Relaxed structures from a DFT study of interstitial N next to interstitial N in HfO2 (P21/c)

They can include metastable forms and reference structures, such as a clean host or a free molecule. Learned potentials proposed many of the starting structures, and made any amorphous part.

A periodic cell (Hf48N2O96, charge +4), relaxed in r2SCAN:
146
Lattice="-4.2421 10.3633 -5.2226 4.2421 10.3633 5.2226 11.0983 -5.1817 -5.2226" pbc="T T T"
Hf 7.74 7.569 -8.932
O 6.177 6.451 -7.952
O 6.686 9.121 -7.751
O 6.7 3.933 -7.724
O 8.426 1.696 -7.043
O 3.38 6.945 -7.023
O 8.467 6.926 -7.005
Hf -0.042 7.973 -6.757
Hf 5.114 7.995 -6.771
Hf 5.128 2.82 -6.722
Hf 2.185 10.502 -6.354
Hf 7.377 10.601 -6.386
Hf 7.282 0.194 -6.296
Hf 7.3 5.395 -6.318
Hf 2.232 5.454 -6.303
O 9.077 9.554 -6.071
O 9.025 -0.863 -6.03
O 9.031 4.327 -6.016
O 3.929 4.355 -6.019
O -1.169 9.522 -6.034
O 3.979 9.524 -5.968
O 5.789 11.688 -5.373
O 10.873 -3.832 -5.335
O 5.727 1.327 -5.313
O 10.853 1.345 -5.335
O 0.586 6.493 -5.326
O 5.739 6.533 -5.33
O 10.732 6.53 -5.291
O 0.741 11.697 -5.289
O 10.851 11.706 -5.348
O 6.35 9.015 -5.153
O 6.232 3.839 -5.096
O 1.109 9.006 -5.094
O 8.038 0.869 -4.391
O 8.006 5.991 -4.373
O 2.952 6.15 -4.39
O -2.158 11.237 -4.399
O 8.051 11.219 -4.428
Hf 4.998 10.201 -4.209
O 2.985 11.063 -4.186
Hf 9.767 -0.205 -4.141
Hf 9.705 4.945 -4.058
Hf 4.661 4.974 -4.146
Hf -0.495 10.119 -4.122
Hf 9.783 10.151 -4.126
Hf 9.801 15.351 -4.149
Hf 6.848 2.358 -3.68
Hf 11.987 2.387 -3.702
Hf 1.596 7.481 -3.704
Hf 6.923 7.536 -3.709
Hf 11.968 7.551 -3.673
Hf 11.954 12.725 -3.722
Hf 6.987 12.794 -3.722
Hf 1.678 12.879 -3.72
O -1.663 8.596 -3.458
O 3.279 8.919 -3.474
O 8.594 -1.708 -3.415
O 8.57 3.42 -3.385
O 3.498 3.46 -3.426
O 8.615 8.619 -3.439
O 3.488 13.729 -3.418
O -1.606 13.81 -3.432
O 8.656 13.85 -3.401
N 2.602 10.122 -3.199
O 5.468 11.698 -2.787
O 5.292 1.242 -2.705
O 10.425 1.266 -2.732
O 0.154 6.378 -2.716
O 10.396 6.425 -2.693
O 5.263 6.481 -2.721
O 0.229 11.637 -2.666
O 10.382 11.612 -2.72
O 5.303 16.821 -2.712
O 5.755 9.09 -2.556
O 5.79 -1.256 -2.5
O 0.681 3.906 -2.509
O 5.794 3.946 -2.492
O 10.899 3.916 -2.489
O 10.906 9.094 -2.492
O 0.721 14.246 -2.501
O 5.83 14.349 -2.506
O 0.516 9.029 -2.435
N 3.382 10.605 -2.022
O 2.513 1.738 -1.793
O 12.755 1.762 -1.837
O 7.59 6.917 -1.79
O 12.731 6.89 -1.807
O 2.497 6.998 -1.804
O 7.647 12.131 -1.764
O 2.486 17.267 -1.796
O 7.584 1.71 -1.689
O 2.705 11.808 -1.748
Hf -0.902 2.814 -1.512
Hf 4.227 2.805 -1.531
Hf 9.338 2.795 -1.52
Hf 4.306 7.848 -1.502
Hf -1.003 7.933 -1.499
Hf 9.342 7.976 -1.512
Hf -0.938 13.191 -1.513
Hf 4.388 13.246 -1.517
Hf 1.339 0.22 -1.081
Hf 1.314 5.385 -1.09
Hf 6.484 5.377 -1.082
Hf 11.558 5.387 -1.081
Hf 6.479 10.608 -1.1
Hf 1.323 15.753 -1.076
O 2.999 9.664 -1.035
Hf 0.986 10.526 -1.012
O 8.172 4.315 -0.798
O 13.287 4.313 -0.831
O 3.066 4.354 -0.838
O 8.143 9.49 -0.823
O 3.032 14.576 -0.832
O 4.884 6.503 -0.11
O 9.966 6.498 -0.094
O 4.875 11.721 -0.128
O 10.471 3.837 0.113
O 0.261 3.866 0.095
O 5.343 3.86 0.111
O 5.243 9.03 0.067
O 10.451 9.014 0.114
O 0.245 14.194 0.108
O 5.398 14.234 0.104
O 0.257 19.4 0.091
O 0.195 9.039 0.152
O 2.005 11.203 0.746
O 2.054 6.049 0.799
O 7.16 6.01 0.839
O 12.3 6.045 0.808
O 7.153 11.205 0.813
O 2.055 16.372 0.797
Hf 3.743 4.987 1.083
Hf 8.912 4.979 1.091
Hf 8.887 10.144 1.082
Hf 3.799 10.225 1.133
Hf 3.752 15.273 1.081
Hf 11.128 7.55 1.513
Hf 5.999 7.558 1.532
Hf 6.026 12.754 1.535
O 2.642 8.654 1.69
O 7.713 8.626 1.794
O 2.604 13.782 1.801
O 4.433 6.418 2.493
O 4.436 11.619 2.501
O 4.935 9.122 2.706
Hf 3.378 8.006 3.681

A periodic cell (Hf48N2O96, charge +2), relaxed in r2SCAN:
146
Lattice="-4.2421 10.3633 -5.2226 4.2421 10.3633 5.2226 11.0983 -5.1817 -5.2226" pbc="T T T"
Hf 7.733 7.571 -8.93
O 6.174 6.451 -7.949
O 6.697 3.934 -7.737
O 6.675 9.119 -7.745
O 8.478 1.729 -7.027
O 8.471 6.948 -7.021
O 3.353 6.96 -6.987
Hf 5.12 2.797 -6.757
Hf -0.022 7.981 -6.749
Hf 5.096 8.005 -6.747
Hf 2.187 10.585 -6.35
Hf 7.302 0.216 -6.299
Hf 2.232 5.425 -6.311
Hf 7.313 5.405 -6.336
Hf 7.299 10.585 -6.327
O 3.947 4.332 -6.075
O 9.076 4.37 -6.055
O 3.952 9.58 -6.115
O 9.032 -0.848 -6.024
O -1.187 9.496 -6.018
O 9.039 9.554 -6.048
O 5.737 6.518 -5.36
O 10.864 -3.831 -5.322
O 5.722 1.316 -5.332
O 10.87 1.364 -5.333
O 0.632 6.515 -5.339
O 10.677 6.608 -5.258
O 0.589 11.704 -5.332
O 5.751 11.692 -5.345
O 10.871 11.702 -5.342
O 6.256 9.044 -5.15
O 6.249 3.828 -5.14
O 1.134 9.04 -5.102
O 2.939 11.321 -4.524
O 8.048 0.865 -4.412
O 2.896 5.934 -4.38
O 7.999 6.015 -4.4
O -2.164 11.232 -4.387
O 8.061 11.226 -4.418
Hf 4.674 4.923 -4.187
Hf 4.644 10.167 -4.191
Hf 9.767 -0.214 -4.137
Hf -0.449 10.14 -4.131
Hf 9.78 10.165 -4.131
Hf 9.779 15.339 -4.125
Hf 9.679 4.965 -4.046
Hf 6.904 7.591 -3.756
Hf 1.717 12.787 -3.794
Hf 6.853 2.354 -3.707
Hf 11.985 2.383 -3.667
Hf 1.812 7.547 -3.748
O 3.655 8.399 -3.726
Hf 6.928 12.738 -3.716
Hf 11.995 12.74 -3.716
Hf 11.965 7.615 -3.636
O 3.508 3.399 -3.466
O 8.632 8.614 -3.452
O 8.609 -1.741 -3.445
O 8.565 3.444 -3.408
O -1.612 8.62 -3.438
O -1.629 13.848 -3.442
O 8.634 13.81 -3.42
O 3.457 13.788 -3.343
O 5.383 6.36 -2.78
O 5.277 1.239 -2.727
O 10.417 1.263 -2.728
O 0.215 6.442 -2.718
O 10.407 6.432 -2.679
O 10.428 11.626 -2.729
O 0.225 11.684 -2.667
O 5.4 11.681 -2.741
O 5.301 16.799 -2.716
O 5.771 -1.266 -2.512
O 0.696 3.931 -2.51
O 5.793 3.899 -2.515
O 10.878 3.918 -2.46
O 0.673 9.147 -2.465
O 5.842 9.088 -2.538
O 10.89 9.123 -2.477
O 0.71 14.284 -2.513
O 5.817 14.313 -2.484
N 3.372 10.572 -2.316
O 2.669 11.646 -1.889
O 2.485 1.737 -1.797
O 7.595 1.734 -1.83
O 12.732 1.735 -1.805
O 7.604 6.907 -1.803
O 12.73 6.913 -1.774
O 2.543 6.967 -1.821
O 7.638 12.085 -1.775
O 2.506 17.248 -1.819
Hf 4.405 7.728 -1.666
N 3.364 9.579 -1.612
Hf -0.891 2.834 -1.503
Hf 4.209 2.805 -1.547
Hf 9.338 2.771 -1.513
Hf -0.92 7.966 -1.535
Hf 9.329 7.974 -1.51
Hf -0.942 13.249 -1.536
Hf 4.359 13.232 -1.508
Hf 1.339 0.22 -1.055
Hf 6.513 5.339 -1.105
Hf 1.329 5.424 -1.101
Hf 11.549 5.392 -1.06
Hf 6.446 10.569 -1.107
Hf 1.337 15.755 -1.088
Hf 0.917 10.617 -0.937
O 8.178 4.274 -0.774
O 13.277 4.321 -0.786
O 3.066 4.354 -0.847
O 8.135 9.477 -0.812
O 3.013 14.558 -0.783
O 2.644 9.45 -0.533
O 4.928 6.445 -0.143
O 9.963 6.504 -0.09
O 4.808 11.674 -0.129
O 5.364 3.831 0.083
O 10.473 3.84 0.14
O 0.264 3.878 0.096
O 5.188 9.004 0.077
O 10.458 9.021 0.113
O 0.248 14.232 0.111
O 5.379 14.199 0.098
O 0.256 19.398 0.108
O 0.168 9.068 0.181
O 7.185 6.021 0.816
O 12.277 6.03 0.845
O 2.094 6.1 0.788
O 7.12 11.18 0.815
O 2.003 11.342 0.765
O 2.094 16.414 0.79
Hf 3.779 4.988 1.068
Hf 8.908 4.961 1.113
Hf 8.881 10.134 1.084
Hf 3.798 15.326 1.099
Hf 3.785 10.201 1.21
Hf 6 7.546 1.507
Hf 11.115 7.563 1.525
Hf 6.013 12.735 1.527
O 7.698 8.63 1.796
O 2.596 13.864 1.85
O 2.561 8.731 1.866
O 4.424 6.452 2.477
O 4.418 11.64 2.525
O 4.928 9.126 2.727
Hf 3.352 8.002 3.716

A periodic cell (Hf48N2O96), relaxed in r2SCAN:
146
Lattice="-4.2421 10.3633 -5.2226 4.2421 10.3633 5.2226 11.0983 -5.1817 -5.2226" pbc="T T T"
Hf 7.749 7.56 -8.921
O 6.174 6.45 -7.936
O 6.671 3.93 -7.713
O 6.671 9.113 -7.74
O 8.473 1.726 -7.02
O 3.362 6.929 -7.014
O 8.489 6.916 -7.02
Hf 5.095 7.988 -6.759
Hf 5.096 2.805 -6.738
Hf -0.014 8.002 -6.745
Hf 7.307 0.208 -6.314
Hf 2.203 5.403 -6.318
Hf 7.307 5.405 -6.308
Hf 2.188 10.61 -6.334
Hf 7.334 10.574 -6.336
O 9.04 -0.863 -6.05
O 3.932 9.53 -6.083
O 3.925 4.323 -6.047
O 9.021 4.324 -6.036
O -1.184 9.506 -6.029
O 9.051 9.493 -6.036
O 5.772 11.683 -5.376
O 10.853 -3.845 -5.323
O 5.734 1.327 -5.331
O 10.866 1.342 -5.345
O 0.63 6.544 -5.333
O 5.724 6.521 -5.331
O 10.824 6.511 -5.321
O 0.623 11.706 -5.323
O 10.855 11.688 -5.316
O 6.225 3.847 -5.11
O 6.247 9.026 -5.148
O 1.141 9.059 -5.097
O 3.035 11.393 -4.563
O 8.055 0.864 -4.431
O 2.905 5.979 -4.419
O 8.029 6.037 -4.409
O -2.171 11.23 -4.404
O 8.062 11.219 -4.416
Hf 4.696 10.147 -4.231
Hf 9.777 -0.211 -4.147
Hf 4.65 4.954 -4.136
Hf 9.73 4.967 -4.101
Hf -0.449 10.139 -4.121
Hf 9.778 10.135 -4.133
Hf 9.77 15.335 -4.111
Hf 6.866 2.366 -3.713
Hf 12.008 2.395 -3.688
Hf 1.777 7.534 -3.729
Hf 6.862 7.559 -3.703
Hf 12 7.556 -3.697
Hf 6.902 12.739 -3.711
Hf 11.982 12.737 -3.688
Hf 1.757 12.781 -3.689
O 3.577 8.479 -3.592
O 8.603 -1.728 -3.441
O 3.485 3.435 -3.428
O 8.581 3.455 -3.422
O -1.635 8.633 -3.424
O 8.611 8.615 -3.438
O -1.632 13.829 -3.424
O 3.48 13.843 -3.398
O 8.611 13.82 -3.401
O 10.439 1.267 -2.751
O 5.363 11.666 -2.78
O 5.289 1.254 -2.726
O 0.184 6.429 -2.719
O 5.31 6.41 -2.713
O 10.423 6.438 -2.718
O 0.198 11.598 -2.712
O 10.411 11.61 -2.716
O 5.295 16.815 -2.726
O 5.79 -1.25 -2.508
O 0.686 3.919 -2.497
O 5.792 3.909 -2.492
O 10.886 3.926 -2.472
O 0.664 9.069 -2.468
O 5.863 9.07 -2.541
O 10.918 9.097 -2.504
N 2.958 10.481 -2.453
O 0.657 14.334 -2.515
O 5.799 14.308 -2.497
O 7.627 1.71 -1.864
O 2.54 6.833 -1.875
O 2.497 1.722 -1.801
O 12.746 1.704 -1.798
O 7.624 6.888 -1.806
O 12.74 6.893 -1.802
N 3.833 10.243 -1.796
O 7.623 12.085 -1.79
O 2.492 17.298 -1.795
O 2.33 12.358 -1.647
Hf -0.882 2.802 -1.522
Hf 4.213 2.807 -1.519
Hf 9.333 2.797 -1.528
Hf 4.224 7.928 -1.527
Hf -0.91 7.981 -1.517
Hf 9.331 7.984 -1.531
Hf -0.879 13.176 -1.531
Hf 4.212 13.242 -1.492
Hf 1.332 0.221 -1.075
Hf 1.324 5.4 -1.098
Hf 6.452 5.383 -1.092
Hf 11.554 5.395 -1.073
Hf 6.423 10.582 -1.109
Hf 1.324 15.781 -1.087
Hf 1.226 10.548 -0.994
O 3.045 4.311 -0.8
O 8.159 4.298 -0.801
O 8.15 9.496 -0.823
O 3.091 14.783 -0.823
O 13.252 4.3 -0.735
O 2.793 9.054 -0.438
O 4.877 6.514 -0.123
O 9.98 6.514 -0.113
O 4.845 11.729 -0.108
O 10.467 3.841 0.124
O 0.253 3.85 0.107
O 5.36 3.855 0.125
O 5.334 9.038 0.108
O 10.465 9.028 0.104
O 0.262 14.203 0.106
O 5.353 14.223 0.115
O 0.248 19.397 0.128
O 0.178 9.048 0.15
O 7.178 6.047 0.812
O 2.086 6.092 0.794
O 12.283 6.051 0.832
O 2.077 11.22 0.801
O 7.157 11.218 0.8
O 2.056 16.41 0.827
Hf 3.782 4.98 1.091
Hf 8.91 4.969 1.094
Hf 8.887 10.15 1.075
Hf 3.786 15.347 1.102
Hf 3.769 10.082 1.15
Hf 6.012 7.557 1.524
Hf 11.111 7.568 1.522
Hf 5.99 12.731 1.521
O 7.721 8.643 1.797
O 2.625 13.811 1.786
O 2.533 8.735 2.003
O 4.425 6.467 2.496
O 4.428 11.61 2.516
O 4.925 9.101 2.739
Hf 3.351 7.998 3.753
